Relaxed structures from a DFT study of these cases:
- O in place of one Sc atom in the top plane of the Sc-terminated ScSi(010) surface; axes c < a < b
- O in place of one Sc atom 2.6 Å below the Sc-terminated ScSi(010) surface; axes c < a < b
- O in place of one Sc atom 4.8 Å below the Sc-terminated ScSi(010) surface; axes c < a < b

They can include metastable forms, forms that only their symmetry keeps from distorting, and reference structures, such as a clean host or a free molecule. Many lattices were held, and may come from another functional. Learned potentials proposed many of the starting structures, and made any amorphous part.

A slab (1 O, 23 Sc and 24 Si atoms), relaxed in rev-vdW-DF2 with the first 16 atoms held:
48
Lattice="7.9506 0 0 -3.9753 7.3165 0 0 0 26.1" pbc="T T F"
Sc 1.988 2.744 5.5
Sc 5.963 2.744 5.5
Sc -1.988 6.402 5.5
Sc 1.988 6.402 5.5
Si 0 0.915 6.062
Si 3.975 0.915 6.062
Si 0 4.573 6.062
Si 3.975 4.573 6.062
Si 0 2.744 7.682
Si 3.975 2.744 7.682
Si 0 6.402 7.682
Si 3.975 6.402 7.682
Sc 1.988 0.915 8.244
Sc 5.963 0.915 8.244
Sc -1.988 4.573 8.244
Sc 1.988 4.573 8.244
Sc -0.002 2.742 10.434
Sc 3.973 2.742 10.432
Sc -0.002 6.4 10.432
Sc 3.973 6.4 10.434
Si 1.99 0.913 10.997
Si 5.954 0.913 10.991
Si -1.989 4.57 10.999
Si 1.986 4.572 10.999
Si 1.989 2.744 12.614
Si 5.958 2.742 12.61
Si -1.986 6.398 12.615
Si 1.983 6.399 12.611
Sc -0.002 0.912 13.146
Sc 3.97 0.912 13.192
Sc -0.002 4.574 13.179
Sc 3.973 4.567 13.179
Sc 1.963 2.722 15.407
Sc 5.991 2.712 15.384
Sc -2.012 6.418 15.408
Sc 2.016 6.428 15.384
Si 0.008 0.912 15.825
Si 0.014 4.584 15.925
Si 3.989 4.556 15.925
Si 3.961 0.911 15.978
Si 3.906 2.755 17.535
Si -0.069 6.385 17.535
Si 0.119 2.559 17.701
Si 4.094 6.581 17.701
Sc -1.981 4.503 17.997
Sc 1.995 4.637 17.997
Sc 5.917 0.912 18.072
O -0.091 0.912 18.648

A slab (1 O, 23 Sc and 24 Si atoms), relaxed in rev-vdW-DF2 with the first 16 atoms held:
48
Lattice="7.9506 0 0 -3.9753 7.3165 0 0 0 26.1" pbc="T T F"
Sc 1.988 2.744 5.5
Sc 5.963 2.744 5.5
Sc -1.988 6.402 5.5
Sc 1.988 6.402 5.5
Si 0 0.915 6.062
Si 3.975 0.915 6.062
Si 0 4.573 6.062
Si 3.975 4.573 6.062
Si 0 2.744 7.682
Si 3.975 2.744 7.682
Si 0 6.402 7.682
Si 3.975 6.402 7.682
Sc 1.988 0.915 8.244
Sc 5.963 0.915 8.244
Sc -1.988 4.573 8.244
Sc 1.988 4.573 8.244
Sc 0.001 2.745 10.434
Sc 3.971 2.743 10.431
Sc -0.002 6.403 10.433
Sc 3.974 6.402 10.433
Si 1.984 0.92 11.007
Si 5.963 0.914 10.99
Si -1.99 4.574 10.99
Si 1.985 4.569 11.004
Si 1.983 2.744 12.649
Si 5.961 2.742 12.587
Si -1.992 6.403 12.609
Si 1.987 6.404 12.6
Sc 0.001 0.912 13.193
Sc 3.97 0.91 13.176
Sc -0.007 4.579 13.174
Sc 3.977 4.579 13.176
Sc 5.917 2.731 15.303
Sc 2.004 6.37 15.342
Sc -1.998 6.419 15.383
Sc 2.004 2.708 15.522
Si 4.044 0.864 15.887
Si -0.011 4.564 15.926
Si 4.018 4.595 15.93
Si -0.02 0.921 15.959
Si -0.246 2.747 17.508
Si -0.124 6.45 17.532
Si 4.091 2.677 17.635
Si 4.01 6.408 17.553
O 2.382 2.697 17.727
Sc 5.937 0.833 18.012
Sc -2.034 4.578 18.048
Sc 1.926 4.634 18.003

A slab (1 O, 23 Sc and 24 Si atoms), relaxed in rev-vdW-DF2 with the first 16 atoms held:
48
Lattice="7.9506 0 0 -3.9753 7.3165 0 0 0 26.1" pbc="T T F"
Sc 1.988 2.744 5.5
Sc 5.963 2.744 5.5
Sc -1.988 6.402 5.5
Sc 1.988 6.402 5.5
Si 0 0.915 6.062
Si 3.975 0.915 6.062
Si 0 4.573 6.062
Si 3.975 4.573 6.062
Si 0 2.744 7.682
Si 3.975 2.744 7.682
Si 0 6.402 7.682
Si 3.975 6.402 7.682
Sc 1.988 0.915 8.244
Sc 5.963 0.915 8.244
Sc -1.988 4.573 8.244
Sc 1.988 4.573 8.244
Sc -0.003 2.741 10.432
Sc 3.973 2.742 10.433
Sc -0.003 6.401 10.433
Sc 3.972 6.401 10.432
Si 1.985 0.914 11.002
Si 5.959 0.916 10.993
Si -1.99 4.569 10.998
Si 1.984 4.571 10.994
Si 1.986 2.743 12.614
Si 5.959 2.741 12.608
Si -1.992 6.4 12.613
Si 1.986 6.403 12.594
Sc 0.002 0.913 13.194
Sc 3.968 0.914 13.196
Sc -0.001 4.573 13.181
Sc 3.973 4.573 13.179
Sc 1.988 6.423 15.316
Sc 1.981 2.733 15.387
Sc 5.966 2.734 15.353
Sc -2.024 6.409 15.376
Si 0.023 4.548 15.93
Si 3.959 4.559 15.918
Si 0.01 0.931 15.962
Si 3.979 0.929 15.959
Si -0.163 6.397 17.467
Si 4.039 6.412 17.511
Si 0.055 2.751 17.582
Si 3.895 2.755 17.561
Sc 5.923 0.798 18.044
Sc -2.047 4.476 18.008
Sc 1.938 4.764 18.062
O 0.906 6.502 18.849

A slab (1 O, 23 Sc and 24 Si atoms), relaxed in rev-vdW-DF2 with the first 16 atoms held:
48
Lattice="7.9506 0 0 -3.9753 7.3165 0 0 0 26.1" pbc="T T F"
Sc 1.988 2.744 5.5
Sc 5.963 2.744 5.5
Sc -1.988 6.402 5.5
Sc 1.988 6.402 5.5
Si 0 0.915 6.062
Si 3.975 0.915 6.062
Si 0 4.573 6.062
Si 3.975 4.573 6.062
Si 0 2.744 7.682
Si 3.975 2.744 7.682
Si 0 6.402 7.682
Si 3.975 6.402 7.682
Sc 1.988 0.915 8.244
Sc 5.963 0.915 8.244
Sc -1.988 4.573 8.244
Sc 1.988 4.573 8.244
Sc -0.007 2.748 10.397
Sc 3.975 2.74 10.442
Sc -0.001 6.415 10.459
Sc 3.971 6.374 10.459
Si 1.964 0.891 10.989
Si 5.982 0.893 10.987
Si -1.982 4.587 10.992
Si 1.976 4.579 11.002
Si 1.901 2.738 12.516
Si 6.046 2.755 12.517
Si -2.017 6.393 12.657
Si 2.002 6.387 12.663
Sc -0.003 0.927 13.21
Sc 3.969 1.011 13.195
Sc 0.004 4.58 13.226
Sc 3.922 4.362 13.358
O 4.018 2.518 14.7
Sc 5.977 2.859 15.354
Sc -1.961 6.498 15.42
Sc 1.961 6.594 15.431
Si 0.083 1.083 15.968
Si 3.877 1.177 15.955
Si 0.046 4.695 15.999
Si 3.946 4.793 16.143
Si 0.007 2.881 17.595
Si 3.965 2.926 17.744
Si -0.014 6.534 17.706
Si 3.978 6.613 17.692
Sc 2.024 1.111 17.988
Sc 5.913 1.095 17.994
Sc 1.969 4.712 18.019
Sc -1.975 4.711 18.077

A slab (1 O, 23 Sc and 24 Si atoms), relaxed in rev-vdW-DF2 with the first 16 atoms held:
48
Lattice="7.9506 0 0 -3.9753 7.3165 0 0 0 26.1" pbc="T T F"
Sc 1.988 2.744 5.5
Sc 5.963 2.744 5.5
Sc -1.988 6.402 5.5
Sc 1.988 6.402 5.5
Si 0 0.915 6.062
Si 3.975 0.915 6.062
Si 0 4.573 6.062
Si 3.975 4.573 6.062
Si 0 2.744 7.682
Si 3.975 2.744 7.682
Si 0 6.402 7.682
Si 3.975 6.402 7.682
Sc 1.988 0.915 8.244
Sc 5.963 0.915 8.244
Sc -1.988 4.573 8.244
Sc 1.988 4.573 8.244
Sc -0.01 6.403 10.437
Sc 3.978 6.388 10.424
Sc 0.024 2.781 10.461
Sc 3.942 2.781 10.465
Si 1.974 4.603 10.943
Si 1.971 0.898 10.994
Si 5.965 0.972 10.985
Si -1.98 4.57 10.998
Si 1.942 6.467 12.474
Si 1.883 2.839 12.628
Si 6.067 2.775 12.615
Si -1.919 6.367 12.589
Sc 0.025 0.855 13.173
Sc 3.952 0.975 13.157
Sc 3.989 4.541 13.223
O 2.052 4.221 13.932
Sc 1.925 6.028 15.221
Sc 5.957 2.602 15.391
Sc 1.974 2.689 15.376
Sc -1.984 6.253 15.372
Si -0.034 0.748 15.919
Si 3.984 0.746 15.907
Si -0.095 4.406 16.094
Si 4.059 4.429 16.086
Si -0.016 6.254 17.641
Si -0.028 2.561 17.664
Si 3.995 2.564 17.667
Si 3.986 6.261 17.665
Sc 5.954 0.715 17.991
Sc 1.987 0.779 17.991
Sc 1.989 4.411 18.02
Sc -1.999 4.419 18.138

A slab (1 O, 23 Sc and 24 Si atoms), relaxed in rev-vdW-DF2 with the first 16 atoms held:
48
Lattice="7.9506 0 0 -3.9753 7.3165 0 0 0 26.1" pbc="T T F"
Sc 1.988 2.744 5.5
Sc 5.963 2.744 5.5
Sc -1.988 6.402 5.5
Sc 1.988 6.402 5.5
Si 0 0.915 6.062
Si 3.975 0.915 6.062
Si 0 4.573 6.062
Si 3.975 4.573 6.062
Si 0 2.744 7.682
Si 3.975 2.744 7.682
Si 0 6.402 7.682
Si 3.975 6.402 7.682
Sc 1.988 0.915 8.244
Sc 5.963 0.915 8.244
Sc -1.988 4.573 8.244
Sc 1.988 4.573 8.244
Sc -0.01 2.767 10.443
Sc 3.986 2.772 10.438
Sc -0.01 6.378 10.443
Sc 3.986 6.372 10.438
Si 5.965 0.869 10.984
Si 1.989 0.959 10.983
Si -1.976 4.572 10.973
Si 1.977 4.572 10.999
Si 6.021 2.695 12.501
Si -1.93 6.449 12.501
Si 1.898 2.777 12.607
Si 1.898 6.367 12.607
Sc -0.007 0.855 13.173
Sc 3.968 0.972 13.173
Sc 3.977 4.572 13.243
O -2.137 4.57 14.079
Sc 5.98 2.912 15.304
Sc -1.97 6.227 15.304
Sc 1.973 2.75 15.395
Sc 1.972 6.39 15.395
Si -0.003 0.908 15.926
Si 3.972 0.914 15.927
Si 0.082 4.569 16.132
Si 3.857 4.57 16.138
Si 0.005 2.719 17.673
Si 3.936 2.718 17.691
Si 0.005 6.419 17.673
Si 3.937 6.421 17.691
Sc 1.973 0.875 18.007
Sc 5.948 0.947 18.007
Sc -2.009 4.569 18.047
Sc 1.971 4.569 18.185
